Relaxed crystal structures

Sc8Ni7CuP8 (Pm), no spin, relaxed in r2SCAN:
{"group": "Pm", "cell": {"a": 6.336, "b": 7.474, "c": 7.063, "beta": 89.8}, "sites": [["Sc", "1a", 0.0198, 0, 0.1858], ["Sc", "1b", 0.0179, 0.5, 0.1868], ["Sc", "1a", 0.5163, 0, 0.3131], ["Sc", "1b", 0.5162, 0.5, 0.3148], ["Sc", "2c", 0.4759, 0.2484, 0.6821], ["Sc", "2c", 0.9783, 0.2461, 0.8115], ["Ni", "1a", 0.1404, 0, 0.5594], ["Ni", "1b", 0.1388, 0.5, 0.5599], ["Ni", "1a", 0.6401, 0, 0.9368], ["Cu", "1b", 0.6423, 0.5, 0.9367], ["Ni", "2c", 0.3571, 0.2511, 0.0586], ["Ni", "2c", 0.8567, 0.249, 0.438], ["P", "1a", 0.2664, 0, 0.883], ["P", "1b", 0.2588, 0.5, 0.881], ["P", "1a", 0.7644, 0, 0.6142], ["P", "1b", 0.7677, 0.5, 0.6102], ["P", "2c", 0.2297, 0.2501, 0.382], ["P", "2c", 0.7311, 0.2472, 0.119]]}

Sc8Ni7CuP8H (Pm), no spin, relaxed in r2SCAN:
{"group": "Pm", "cell": {"a": 6.355, "b": 7.48, "c": 7.1, "beta": 89.4}, "sites": [["H", "1a", 0.4122, 0, 0.5705], ["Sc", "1a", 0.0156, 0, 0.1915], ["Sc", "1b", 0.0174, 0.5, 0.1836], ["Sc", "1a", 0.5135, 0, 0.3148], ["Sc", "1b", 0.5165, 0.5, 0.3158], ["Sc", "2c", 0.4759, 0.242, 0.6792], ["Sc", "2c", 0.9805, 0.2447, 0.8119], ["Ni", "1a", 0.1444, 0, 0.5594], ["Ni", "1b", 0.1387, 0.5, 0.561], ["Ni", "1a", 0.6409, 0, 0.9369], ["Cu", "1b", 0.6412, 0.5, 0.9346], ["Ni", "2c", 0.3593, 0.2558, 0.0579], ["Ni", "2c", 0.8474, 0.2515, 0.4358], ["P", "1a", 0.2694, 0, 0.9005], ["P", "1b", 0.2598, 0.5, 0.878], ["P", "1a", 0.7871, 0, 0.6114], ["P", "1b", 0.7669, 0.5, 0.6113], ["P", "2c", 0.2259, 0.2553, 0.3756], ["P", "2c", 0.7308, 0.248, 0.1179]]}

Sc8Ni8P8H (Pm), no spin, relaxed in r2SCAN:
{"group": "Pm", "cell": {"a": 6.33, "b": 7.478, "c": 7.066, "beta": 89.73}, "sites": [["H", "1a", 0.4148, 0, 0.5725], ["Sc", "1a", 0.0146, 0, 0.1907], ["Sc", "1b", 0.0168, 0.5, 0.1827], ["Sc", "1a", 0.5159, 0, 0.3134], ["Sc", "1b", 0.5183, 0.5, 0.3134], ["Sc", "2c", 0.4798, 0.246, 0.6822], ["Sc", "2c", 0.9798, 0.2512, 0.8144], ["Ni", "1a", 0.1528, 0, 0.5703], ["Ni", "1b", 0.1372, 0.5, 0.5602], ["Ni", "1a", 0.6421, 0, 0.9368], ["Ni", "1b", 0.6393, 0.5, 0.9373], ["Ni", "2c", 0.3593, 0.2529, 0.0587], ["Ni", "2c", 0.8516, 0.2508, 0.4376], ["P", "1a", 0.2671, 0, 0.8964], ["P", "1b", 0.2676, 0.5, 0.8795], ["P", "1a", 0.7863, 0, 0.6138], ["P", "1b", 0.7649, 0.5, 0.617], ["P", "2c", 0.2278, 0.2549, 0.3757], ["P", "2c", 0.7308, 0.2505, 0.1153]]}

ScNiP (Pnma), relaxed in PBEsol:
{"group": "Pnma", "cell": {"a": 6.262, "b": 3.698, "c": 7.006}, "sites": [["Sc", "4c", 0.0203, 0.25, 0.1841], ["Ni", "4c", 0.1399, 0.25, 0.5605], ["P", "4c", 0.2675, 0.25, 0.8812]]}
